Relaxed structures from a DFT study of an O vacancy near the interface of HfO2/SiO2 on Si(001)

They can include metastable forms and reference structures, such as a clean host or a free molecule. Learned potentials proposed many of the starting structures, and made any amorphous part.

A periodic cell (H4Hf33O129Si122, charge -1, net moment 1 μB), relaxed in HSE06:
288
Lattice="10.8885 0 0 0 10.8885 0 1.0762 -0.3654 37.9438" pbc="T T T"
O 2.863 2.714 0.138
O 8.333 8.099 0.189
Si 4.038 3.839 0.303
Si 9.47 9.257 0.273
Si 1.606 1.72 0.444
Si 2.018 7.056 0.387
Si 7.211 6.97 0.515
Si 4.116 9.384 0.452
Si 7.515 1.794 0.6
Si 9.184 3.566 0.645
Si 2.84 0.05 1.644
Si 0.256 8.149 1.558
Si 8.498 0.011 1.727
Si 5.681 2.781 1.678
Si 3.039 5.461 1.726
Si 8.316 5.386 1.819
Si 5.65 8.192 1.768
Si 0.117 2.759 1.875
Si 4.284 1.381 3.003
Si 9.799 6.797 3.014
Si 1.54 9.532 3.022
Si 1.577 4.16 3.088
Si 4.356 6.798 3.147
Si 7.053 9.572 3.07
Si 9.798 1.287 3.212
Si 6.933 4.108 3.182
Si 5.651 0.033 4.397
Si 2.946 2.747 4.393
Si 8.365 2.709 4.442
Si 2.93 8.193 4.394
Si 8.428 8.17 4.384
Si 0.233 5.497 4.452
Si 0.276 10.84 4.513
Si 5.659 5.474 4.556
Si 1.629 1.381 5.804
Si 7.003 1.372 5.795
Si 4.269 4.086 5.823
Si 9.75 4.096 5.781
Si 7.082 6.846 5.82
Si 1.589 6.853 5.793
Si 4.305 9.549 5.773
Si 9.757 9.5 5.814
Si 8.387 0.009 7.115
Si 0.237 2.743 7.132
Si 5.662 2.737 7.144
Si 2.931 5.485 7.139
Si 5.688 8.206 7.139
Si 2.981 0.03 7.163
Si 8.42 5.459 7.165
Si 0.234 8.167 7.17
Si 4.34 1.392 8.535
Si 9.741 1.377 8.473
Si 1.583 4.131 8.498
Si 7.028 4.094 8.499
Si 4.322 6.825 8.489
Si 9.773 6.818 8.544
Si 1.602 9.541 8.501
Si 7.055 9.562 8.509
Si 11.088 -0.001 9.811
Si 8.382 2.727 9.843
Si 2.981 2.805 9.832
Si 5.677 5.463 9.848
Si 2.991 8.2 9.846
Si 5.729 0.044 9.872
Si 11.127 5.46 9.892
Si 8.398 8.194 9.871
Si 1.585 1.4 11.065
Si 9.71 4.099 11.201
Si 1.631 6.845 11.21
Si 7.02 6.827 11.211
Si 4.393 9.548 11.199
Si 7.067 1.389 11.287
Si 4.351 4.126 11.266
Si 9.742 9.563 11.251
Si 3.006 0.115 12.376
Si 11.09 2.672 12.43
Si 3.012 5.543 12.598
Si 8.358 5.474 12.569
Si 5.724 8.191 12.621
Si 11.156 8.208 12.552
Si 8.38 -0.007 12.681
Si 5.718 2.767 12.652
Si 1.573 4.062 13.691
Si 1.709 9.649 13.73
Si 4.317 1.343 13.905
Si 9.814 1.357 13.947
Si 9.779 6.835 13.883
Si 7.031 4.157 14.061
Si 4.307 6.937 14.057
Si 7.057 9.504 14.121
Si 10.967 5.199 15.032
Si 2.687 2.566 15.057
Si 0.624 0.244 15.152
Si 8.745 3 15.215
Si 3.338 8.81 15.175
Si 5.147 10.427 15.191
Si 5.904 5.829 15.379
Si 8.323 7.884 15.41
O 1.626 1.451 15.616
O 9.874 4.118 15.667
O 7.148 6.816 15.752
H 0.868 5.827 16.115
O 3.149 3.392 16.391
H 5.417 -0.039 16.596
O 8.194 2.278 16.59
O 11.285 10.313 16.566
O 2.572 8.698 16.663
O 5.233 5.591 16.855
O 9.041 8.131 16.887
Si 1.385 9.423 17.504
Si 2.73 3.463 17.945
O 6.626 3.778 17.998
O 10.181 5.978 17.996
Si 7.952 2.877 18.072
O 1.21 4.053 18.117
Si 9.904 7.564 18.137
O 11.324 8.329 18.227
Si 5.428 4.836 18.266
O 9.379 3.534 18.496
O 2.828 1.972 18.558
O 3.936 4.293 18.655
Si 10.64 4.566 18.655
O 2.09 10.322 18.663
O 7.511 1.73 19.131
Si 2.206 0.823 19.477
O 5.966 5.699 19.532
O 6.756 10.103 19.529
O 9.099 7.809 19.554
O 0.712 1.345 19.864
Si 7.688 0.453 20.052
O 9.283 0.241 20.213
O 10.786 4.788 20.241
O 3.069 0.614 20.831
Si 10.487 1.024 20.95
O 7.819 4.242 21.012
Si 6.45 5.189 21.05
Si 9.003 7.906 21.148
Hf 5.905 9.441 21.174
O 5.247 4.074 21.473
O 7.11 0.434 21.61
O 3.275 5.821 21.618
Hf 9.655 4.417 21.747
O 4.335 8.268 21.739
O 7.45 8.307 21.701
O 10.035 2.349 21.826
O 1.645 7.895 21.907
O 9.973 8.885 21.897
O 9.141 6.485 21.954
O 11.08 0.217 22.219
O 2.81 3.184 22.19
Si 3.861 4.408 22.177
Si 3.084 7.304 22.216
O 5.024 10.566 22.644
Hf 3.186 1.033 22.767
O 11.214 4.791 23.128
Hf 11.538 9.203 23.061
Hf 7.406 6.565 23.231
O 2.548 9.982 23.315
Hf 6.528 0.858 23.594
O 1.556 1.794 23.68
O 4.897 2.045 23.653
O 3.757 4.677 23.833
Hf 10.426 1.523 23.856
O 8.323 1.978 23.897
O 8.789 4.813 23.905
O 6.4 4.959 23.883
O 3.289 7.315 23.915
O 5.806 7.563 24.031
Hf 1.794 3.822 24.125
Hf 4.361 9.216 24.14
O 11.425 7.792 24.559
Hf 10.334 6.008 24.673
O 8.67 7.394 24.722
O 10.589 10.621 24.683
O 6.262 10.131 24.793
Hf 7.472 3.594 25.007
Hf 4.982 5.914 24.999
O 3.74 0.322 25.096
O 10.944 3.013 25.211
O 1.298 5.473 25.429
O 6.563 1.64 25.565
Hf 4.494 2.213 25.758
O 2.662 2.999 25.86
O 5.541 4.001 25.97
Hf 2.074 7.301 25.96
O 3.65 8.758 26.006
O 6.633 6.266 26.346
O 3.666 6.031 26.474
O 8.568 9.75 26.496
O 9.721 5.976 26.567
Hf 6.801 -0.247 26.74
Hf 8.259 7.542 26.713
Hf 10.485 10.43 26.749
O 1.422 0.764 26.836
O 1.222 9.109 26.825
O 7.94 3.735 26.909
Hf 2.977 10.457 26.911
O 9.887 1.448 27.039
Hf 0.884 2.704 27.125
O 4.652 0.887 27.372
O 6.419 8.842 27.536
Hf 6.461 4.896 27.905
O 1.869 6.89 28.025
O 9.926 7.906 27.986
O 7.232 1.096 28.192
O 10.344 3.902 28.177
O 2.197 3.775 28.29
Hf 8.833 2.484 28.382
O 4.861 3.651 28.481
Hf 3.311 5.471 28.475
O 7.982 6.148 28.539
Hf 9.911 5.85 28.724
O 5.156 6.389 28.824
O 10.582 10.316 28.836
Hf 11.661 8.497 28.947
O 2.73 9.696 28.851
Hf 5.555 1.844 29.221
O 0.889 1.856 29.347
O 7.258 3.44 29.41
Hf 5.719 8.334 29.378
O 5.353 10.482 29.672
O 3.681 1.491 29.904
O 11.017 6.929 30.087
Hf 2.32 2.97 30.185
O 9.238 1.853 30.26
O 2.834 5.108 30.352
O 7.329 8.223 30.364
Hf 3.543 10.349 30.524
Hf 10.857 0.469 30.567
O 9.515 4.622 30.752
O 4.365 8.469 30.879
O 0.876 9.344 30.855
O 5.825 2.469 31.252
Hf 7.897 3.229 31.405
O 1.897 0.827 31.607
O 1.04 3.67 31.659
Si 7.685 8.401 31.93
O 3.495 3.394 32.036
Si 10.559 4.477 31.967
O 7.047 4.908 32.096
Hf 11.136 7.855 32.135
O 9.147 7.837 32.162
O 9.855 0.077 32.264
O 2.376 7.202 32.252
O 7.446 9.94 32.332
Si 4.795 2.588 32.518
Hf 2.492 5.179 32.462
O 7.804 1.693 32.626
O 11.221 5.802 32.594
O 6.488 7.578 32.748
O 3.178 9.83 32.691
Si 8.395 0.235 32.937
O 4.201 1.114 32.875
O 4.714 5.947 32.948
Si 2.699 0.462 32.999
Hf 4.034 7.944 32.961
O 9.764 3.582 33.09
Si 6.363 5.931 33.108
O 5.4 3.288 33.855
O 11.152 8.696 33.922
O 1.892 0.767 34.325
O 2.425 5.215 34.415
O 7.171 5.84 34.517
O 8.255 0.065 34.557
Si 9.976 3.428 34.757
O 3.397 7.624 34.806
O 11.499 2.869 35.096
O 9.242 7.45 35.241
O 3.469 2.509 35.332
O 8.779 2.495 35.256
O 9.611 4.9 35.295
Si 5.095 2.771 35.394
Si 2.431 6.461 35.449
Si 10.733 8.129 35.371
O 6.191 1.554 35.514
Si 1.941 1.93 35.472
Si 8.466 6.052 35.498
Si 7.804 1.234 35.583
O 11.81 6.976 35.711
O 5.428 3.776 36.628
O 10.798 9.206 36.607
O 1.868 1.24 36.929
O 2.865 5.916 36.909
O 7.852 5.997 36.992
O 8.148 0.797 37.082
H 10.72 3.614 37.245
H 5.84 9.596 37.186
O 4.114 7.889 37.895

A periodic cell (H8Hf66O259Si244, charge +2), relaxed in HSE06:
577
Lattice="10.8885 10.8885 0 -10.8885 10.8885 0 1.0762 -0.3654 37.9438" pbc="T T T"
O -8.034 13.608 0.12
O 2.855 13.611 0.134
O -2.564 8.106 0.189
O -2.562 18.99 0.189
Si -1.421 9.258 0.262
Si -6.855 14.729 0.273
Si 4.03 14.735 0.29
Si -1.427 20.151 0.265
Si 1.598 1.723 0.409
Si 2.01 7.048 0.364
Si -6.778 9.387 0.429
Si 4.104 9.384 0.42
Si 1.597 12.616 0.424
Si 2.01 17.947 0.376
Si -3.681 6.97 0.499
Si -3.682 17.858 0.5
Si -1.71 3.575 0.617
Si -3.378 12.683 0.585
Si 7.507 12.687 0.583
Si -1.707 14.462 0.619
Si 0.252 8.146 1.545
Si 0.249 19.042 1.549
Si -8.055 10.943 1.621
Si 2.833 10.941 1.621
Si 3.034 5.457 1.705
Si -5.247 8.193 1.75
Si 5.638 8.195 1.744
Si -2.398 10.902 1.714
Si 8.483 10.904 1.715
Si -5.214 13.671 1.659
Si 5.673 13.672 1.665
Si 3.03 16.352 1.717
Si 0.108 2.763 1.846
Si -2.573 5.388 1.805
Si -2.571 16.276 1.804
Si 0.108 13.656 1.858
Si -1.094 6.797 2.997
Si -9.356 9.54 3.002
Si 1.533 9.536 2.999
Si -3.847 9.573 3.049
Si 7.036 9.573 3.048
Si -6.613 12.271 2.979
Si 4.274 12.269 2.982
Si -1.095 17.687 2.998
Si 1.567 4.16 3.061
Si -6.541 6.802 3.129
Si 4.346 6.801 3.119
Si 1.565 15.052 3.072
Si -1.099 1.296 3.188
Si -3.961 4.113 3.163
Si -1.098 12.183 3.192
Si -3.96 15 3.158
Si -2.531 2.715 4.436
Si 0.225 5.495 4.438
Si -7.968 8.198 4.388
Si -2.472 8.172 4.373
Si 2.921 8.195 4.382
Si -5.248 10.924 4.383
Si 5.638 10.923 4.386
Si -7.952 13.637 4.377
Si -2.532 13.602 4.436
Si 2.936 13.635 4.382
Si 0.221 16.386 4.443
Si -2.476 19.061 4.371
Si -5.238 5.474 4.544
Si 5.65 5.476 4.535
Si -10.625 10.846 4.498
Si 0.266 10.843 4.497
Si -1.145 4.101 5.771
Si 4.26 4.092 5.802
Si -3.819 6.846 5.807
Si 7.064 6.845 5.803
Si 1.578 6.853 5.779
Si -1.141 9.505 5.798
Si -6.592 9.554 5.761
Si 4.294 9.55 5.76
Si -9.273 12.272 5.787
Si -3.898 12.261 5.782
Si 1.615 12.268 5.792
Si 6.99 12.26 5.782
Si -1.149 14.989 5.773
Si 4.259 14.976 5.811
Si 1.576 17.743 5.783
Si -1.145 20.395 5.797
Si 0.227 2.744 7.133
Si 2.922 5.486 7.136
Si -5.212 8.208 7.139
Si 5.673 8.204 7.139
Si -2.513 10.898 7.115
Si 8.373 10.898 7.116
Si -5.24 13.634 7.14
Si 0.224 13.631 7.135
Si 5.648 13.624 7.148
Si 2.919 16.373 7.141
Si -2.479 5.462 7.167
Si 0.222 8.17 7.167
Si -7.922 10.923 7.16
Si 2.966 10.916 7.163
Si -2.486 16.351 7.165
Si 0.216 19.06 7.168
Si -1.158 1.377 8.473
Si -3.873 4.095 8.497
Si 1.575 4.133 8.495
Si -6.577 6.826 8.488
Si -1.124 6.821 8.544
Si 4.307 6.825 8.492
Si -9.303 9.546 8.495
Si 1.586 9.542 8.502
Si -3.847 9.566 8.509
Si 7.037 9.562 8.507
Si -6.561 12.288 8.527
Si -1.161 12.266 8.477
Si 4.325 12.274 8.537
Si -3.879 14.988 8.5
Si 1.568 15.019 8.499
Si -1.136 17.71 8.541
Si 0.188 0.002 9.826
Si 2.971 2.809 9.845
Si 0.185 10.887 9.828
Si 2.962 13.687 9.846
Si -2.52 2.726 9.855
Si -5.225 5.461 9.859
Si 0.235 5.461 9.9
Si 5.661 5.467 9.866
Si -7.914 8.205 9.852
Si -2.502 8.195 9.883
Si 2.97 8.197 9.866
Si 8.379 8.197 9.886
Si -5.173 10.945 9.876
Si 5.709 10.92 9.889
Si -2.526 13.617 9.857
Si 0.217 16.35 9.898
Si 1.579 1.401 11.075
Si 1.566 12.287 11.085
Si -1.181 4.099 11.202
Si -3.879 6.826 11.217
Si 1.615 6.841 11.237
Si 6.996 6.84 11.227
Si 4.369 9.538 11.223
Si -6.512 9.563 11.194
Si -1.201 14.992 11.211
Si 1.609 17.736 11.209
Si 4.334 4.133 11.285
Si -1.163 9.562 11.267
Si 9.727 9.564 11.262
Si -3.843 12.284 11.303
Si 7.049 12.27 11.29
Si 4.333 15.011 11.272
Si 0.199 2.675 12.444
Si -7.89 11.011 12.403
Si 2.977 10.991 12.408
Si 0.176 13.563 12.451
Si -2.535 5.47 12.579
Si 2.999 5.544 12.64
Si -5.178 8.207 12.615
Si 0.238 8.197 12.581
Si -2.552 16.378 12.587
Si 2.983 16.43 12.599
Si 0.259 19.1 12.569
Si 5.698 8.182 12.671
Si -2.529 10.884 12.701
Si 8.361 10.881 12.699
Si 5.697 13.639 12.663
Si -5.187 13.668 12.683
Si 1.557 4.064 13.719
Si -9.185 9.646 13.748
Si 1.547 14.958 13.704
Si 1.674 9.633 13.757
Si -1.07 1.343 13.946
Si -1.14 6.83 13.921
Si -6.583 12.245 13.936
Si 4.295 12.222 13.927
Si -1.12 17.729 13.894
Si -3.855 4.131 14.046
Si -6.607 6.953 14.024
Si -1.106 12.252 13.967
Si 4.283 6.926 14.131
Si -3.853 9.503 14.132
Si 7.031 9.518 14.146
Si -3.887 15.079 14.083
Si 2.67 2.577 15.098
Si 0.06 5.198 15.064
Si 2.642 13.436 15.058
Si 0.06 16.095 15.06
Si 0.623 0.242 15.176
Si -2.136 2.975 15.218
Si -7.547 8.818 15.19
Si 3.289 8.801 15.223
Si -5.743 10.44 15.213
Si 5.115 10.426 15.234
Si 0.578 11.114 15.176
Si -2.175 13.919 15.216
Si -5.011 5.808 15.296
Si -2.624 7.869 15.445
Si 8.316 7.902 15.416
Si 5.898 5.84 15.483
O 1.611 1.456 15.649
O 1.584 12.322 15.613
O -1.029 4.105 15.687
O -1.033 15.013 15.692
O -3.801 6.793 15.774
O 7.147 6.838 15.781
H 0.848 5.823 16.149
H 0.844 16.724 16.148
O 3.124 3.421 16.426
O 3.068 14.249 16.406
O 0.355 10.308 16.593
H -5.468 10.846 16.622
H 5.394 10.86 16.634
O 8.234 13.101 16.589
O -2.797 13.222 16.562
O 0.392 21.186 16.578
O -8.29 8.721 16.685
O 2.501 8.665 16.693
O 5.116 16.365 16.707
O -1.941 8.134 16.932
O -1.831 19.038 16.88
O 5.326 5.629 17.014
Si 1.322 9.404 17.54
Si 1.392 20.311 17.518
O 6.531 14.543 17.854
Si 2.684 3.481 17.978
O -0.761 5.997 18.009
Si 7.919 13.742 18.034
Si 2.63 14.306 17.952
O -0.783 16.851 18.029
O 1.154 4.058 18.136
Si -3.005 13.685 18.09
O 1.122 14.915 18.139
Si 5.334 15.603 18.095
Si -0.972 18.454 18.118
Si -1.073 7.575 18.184
O -4.333 14.597 18.186
O 0.47 19.168 18.204
O 0.344 8.345 18.272
Si 5.4 4.814 18.402
O -1.598 3.587 18.501
O -1.597 14.386 18.533
O 2.727 12.829 18.584
O -8.086 12.878 18.582
O 3.87 15.127 18.625
O 3.87 4.335 18.706
Si -0.306 4.584 18.657
O -8.842 10.335 18.69
O 2.061 10.282 18.691
Si -0.339 15.422 18.669
O -3.379 12.411 18.993
O 7.502 12.677 19.183
O -4.95 5.617 19.301
O 6.775 10.14 19.509
Si -8.712 11.728 19.499
Si 2.135 11.669 19.51
O -1.76 18.784 19.533
O -1.901 7.775 19.603
O 5.913 5.582 19.782
O 0.685 1.389 19.877
O -4.213 10.067 19.947
O 0.626 12.146 19.89
Si 7.698 11.371 20.058
O -0.159 4.798 20.249
O 9.285 11.146 20.224
Si -3.318 11.406 20.236
O -0.194 15.648 20.262
O -1.72 11.097 20.416
Si -4.563 5.2 20.813
O -7.888 11.517 20.87
O 3.031 11.488 20.853
Si -0.418 1.066 20.968
Si -0.459 11.876 21.022
O -3.148 4.487 21.104
Hf 5.883 9.513 21.144
Si -1.882 18.832 21.112
Si -1.749 7.974 21.2
Hf -4.937 8.792 21.243
O -3.159 15.03 21.176
Si -4.616 15.679 21.176
O -5.833 14.629 21.428
O 5.168 15.108 21.43
O 3.347 5.787 21.529
O -4.553 6.667 21.52
O -0.543 8.852 21.637
O 7.108 11.35 21.611
O 4.45 8.224 21.688
O 7.419 8.307 21.667
O -3.764 12.01 21.661
O 3.067 16.675 21.657
O -0.898 2.388 21.841
Hf -1.23 4.476 21.792
O -6.806 8.23 21.811
Hf -1.27 15.278 21.787
O 1.783 7.867 21.932
O -0.825 13.245 21.883
O -1.832 17.381 21.881
O -1.666 6.548 22.035
O -3.083 8.564 22.021
O 1.441 18.704 22.048
O -1.018 19.791 22.009
Si 3.729 4.329 22.122
O 2.614 3.18 22.192
Si 3.209 7.262 22.181
O 11.05 11.136 22.24
O 2.78 14.051 22.186
Si 3.771 15.313 22.179
O 0.212 11.11 22.291
Si 2.898 18.142 22.308
O 6.142 5.7 22.559
O -5.495 10.213 22.563
O 5.035 10.587 22.653
Hf -7.817 11.909 22.794
Hf 3.196 11.933 22.784
Hf 0.76 9.183 23.053
Hf 0.581 20.135 23.144
O 0.305 4.802 23.156
O 0.161 15.64 23.228
Hf -3.36 6.658 23.333
Hf 7.557 6.909 23.33
O -8.358 9.966 23.308
O 2.614 9.974 23.332
Hf -4.342 11.683 23.511
O -6.042 12.745 23.549
Hf 6.529 11.794 23.607
O 1.498 1.783 23.745
O 4.898 12.967 23.656
O 3.716 4.654 23.756
O -4.479 5.025 23.797
O 1.604 12.682 23.764
O 3.733 15.558 23.831
Hf -0.51 1.553 23.89
O 3.443 7.275 23.879
Hf -0.406 12.347 23.912
O 8.295 12.939 23.892
O -2.097 4.889 23.959
O -5.084 7.603 24.045
O -2.439 12.784 24.011
O -2.402 15.898 23.981
O 3.233 18.154 23.986
Hf -6.498 9.183 24.102
Hf 1.777 3.811 24.163
O 5.91 7.675 24.228
Hf 4.425 9.249 24.189
Hf 1.769 14.708 24.183
O 0.615 7.77 24.552
O 0.502 18.691 24.648
Hf -0.514 6.021 24.734
O -0.234 10.555 24.725
O 10.537 10.635 24.695
O -2.172 7.449 24.779
O 6.306 10.175 24.797
Hf -0.564 16.915 24.766
O -2.154 18.417 24.822
Hf 5.011 5.884 24.852
O -4.728 10.125 24.895
Hf 7.445 14.546 25
Hf 4.981 16.81 24.965
O 3.778 11.223 25.114
O -7.219 11.268 25.086
Hf -3.215 14.331 25.108
O -5.144 14.844 25.133
O 0.043 3.046 25.242
O 0.037 13.915 25.26
O 1.29 16.371 25.446
O 1.347 5.472 25.46
O -4.296 12.501 25.561
O 6.561 12.551 25.586
Hf -6.33 13.075 25.692
O 2.727 3.007 25.844
Hf 4.503 13.115 25.795
Hf 2.139 7.306 25.941
O 2.662 13.911 25.881
O 5.541 14.915 25.904
O -7.228 8.777 26.005
O 3.672 8.77 26.015
Hf 2.102 18.211 25.982
O 6.697 6.099 26.274
O -4.21 6.242 26.296
O 3.797 6.015 26.359
O -2.31 9.747 26.515
O 3.692 16.918 26.476
O -1.13 5.988 26.609
O 8.568 9.774 26.562
O -1.21 16.825 26.615
O 1.422 0.77 26.829
Hf -2.622 7.572 26.783
Hf 8.262 7.593 26.824
O 1.247 9.086 26.84
Hf -0.401 10.405 26.782
Hf 10.496 10.444 26.779
Hf -4.115 10.614 26.759
Hf 6.79 10.657 26.77
O 1.437 11.648 26.846
O 1.241 20.011 26.85
O -2.944 3.747 26.901
Hf -7.895 10.469 26.902
Hf 2.982 10.459 26.931
O 9.895 12.348 27.041
O -2.963 14.562 27
Hf 0.903 2.699 27.144
O -0.984 12.324 27.072
Hf 0.889 13.578 27.171
O -6.162 11.697 27.323
O 4.678 11.752 27.383
O 6.453 8.788 27.523
O -4.408 8.775 27.553
Hf 6.476 15.797 27.887
O 1.981 6.886 27.993
O -0.939 7.916 28.023
O -5.857 14.423 28.004
Hf -4.323 15.851 27.986
O 1.895 17.781 28.043
O -0.936 18.793 27.986
O -0.518 3.912 28.191
O -3.603 11.97 28.208
O 7.25 11.992 28.204
O -0.534 14.785 28.205
O 2.266 3.74 28.274
O 2.208 14.652 28.311
Hf 3.343 5.444 28.408
Hf 8.844 13.392 28.382
O 4.885 14.501 28.393
O -2.909 6.171 28.537
Hf -2.016 13.334 28.456
Hf 3.321 16.351 28.473
O -2.874 17.115 28.601
Hf -0.975 5.845 28.759
O 5.189 6.342 28.812
O -5.717 6.366 28.824
O 10.583 10.317 28.843
Hf -0.934 16.728 28.775
O -8.153 9.727 28.872
O 2.749 9.695 28.86
O -0.27 10.305 28.863
Hf 0.816 8.489 28.958
Hf 0.806 19.405 28.966
Hf -5.282 12.728 29.141
Hf 5.574 12.751 29.22
O 0.888 1.861 29.319
Hf -5.144 8.305 29.386
Hf 5.72 8.341 29.39
O 0.885 12.739 29.357
O -3.622 14.338 29.439
O 7.264 14.349 29.404
O -5.486 10.485 29.631
O 5.374 10.453 29.648
O -7.163 12.418 29.828
O 3.702 12.377 29.9
O 0.207 6.897 30.071
O 0.168 17.817 30.09
Hf 2.323 2.947 30.188
Hf 2.325 13.847 30.208
O 2.962 5.052 30.298
O -1.634 12.743 30.326
O 9.249 12.765 30.258
O -3.537 8.199 30.368
O 7.324 8.231 30.371
O 2.872 15.973 30.355
Hf -7.278 10.381 30.51
Hf 3.568 10.35 30.532
Hf -0.004 11.338 30.604
Hf 10.859 11.366 30.571
O -1.375 4.66 30.742
O -1.365 15.535 30.735
O -6.499 8.492 30.874
O 4.368 8.459 30.873
O 0.903 9.337 30.866
O 0.842 20.244 30.867
O -5.067 13.382 31.208
O 5.824 13.38 31.241
Hf -2.993 14.108 31.446
Hf 7.902 14.129 31.409
O 1.919 0.862 31.559
O 1.045 3.718 31.615
O 1.918 11.717 31.606
O 1.036 14.567 31.655
Si -3.187 8.385 31.934
Si 7.688 8.405 31.938
O 3.476 3.361 32.048
Si -0.328 4.505 31.957
Si -0.331 15.378 31.961
O -3.843 4.913 32.091
O 3.484 14.266 32.054
O -3.832 15.808 32.087
O 2.398 7.194 32.229
O -1.719 7.825 32.152
Hf 0.268 7.854 32.151
O 2.379 18.094 32.238
O -1.742 18.719 32.158
Hf 0.249 18.752 32.152
O -3.431 9.924 32.325
O 7.452 9.946 32.326
O -1.028 10.957 32.281
O 9.856 10.988 32.262
Hf 2.517 5.178 32.443
Si -6.084 13.462 32.487
Si 4.803 13.479 32.518
Hf 2.499 16.071 32.465
O 0.341 5.813 32.606
O -3.114 12.557 32.637
O 7.792 12.587 32.616
O 0.331 16.695 32.599
O -4.392 7.573 32.749
O -7.736 9.83 32.655
O 3.195 9.828 32.686
O 6.483 7.583 32.751
O -6.663 11.969 32.804
O 4.717 5.938 32.937
Si -2.495 11.107 32.943
Si 8.393 11.134 32.932
O 4.227 11.994 32.862
O 4.708 16.842 32.939
Hf 4.047 7.94 32.966
Hf -6.859 7.952 32.958
Si 2.723 11.349 33.002
Si -8.184 11.356 32.962
O -1.123 3.586 33.061
Si -4.531 5.931 33.107
Si 6.365 5.933 33.105
O -1.149 14.474 33.065
O -5.475 14.155 33.824
O 5.405 14.188 33.848
O 0.28 8.701 33.924
O 0.259 19.601 33.926
O 1.896 0.784 34.28
O 1.904 11.654 34.316
O 2.432 5.207 34.388
O 2.424 16.108 34.413
O -3.723 5.835 34.515
O 8.249 10.958 34.549
O -3.721 16.726 34.513
O -2.633 10.934 34.56
Si -0.913 3.431 34.734
Si -0.92 14.312 34.739
O 3.393 7.613 34.796
O 3.39 18.52 34.798
O 0.612 2.876 35.07
O 0.606 13.757 35.066
O -1.647 7.452 35.23
O -2.112 13.375 35.238
O 8.781 13.387 35.236
O -1.65 18.339 35.236
O 3.475 2.506 35.3
O -1.277 4.904 35.27
O 3.468 13.407 35.319
O -1.281 15.785 35.277
Si 1.943 1.937 35.439
Si 2.426 6.447 35.432
Si -0.154 8.123 35.366
Si -5.789 13.653 35.368
Si 5.093 13.67 35.386
Si 2.426 17.356 35.443
Si -0.162 19.023 35.371
Si -2.423 6.052 35.484
O -4.699 12.433 35.502
O 6.189 12.453 35.507
Si 1.94 12.828 35.455
Si -2.422 16.939 35.488
Si -3.087 12.114 35.572
Si 7.8 12.131 35.57
O 0.916 6.96 35.695
O 0.916 17.871 35.706
O -0.083 9.199 36.601
O -5.461 14.663 36.601
O 5.422 14.676 36.62
O -0.098 20.101 36.605
O 1.868 1.242 36.894
O 2.859 5.901 36.891
O 1.859 12.142 36.913
O 2.857 16.806 36.902
O -3.03 5.993 36.981
O -3.034 16.879 36.983
O -2.745 11.685 37.073
O 8.142 11.693 37.069
H -0.173 3.627 37.22
H -5.055 9.595 37.162
H 5.825 9.593 37.153
H -0.164 14.513 37.223
O -6.784 7.892 37.887
O 4.1 7.887 37.876
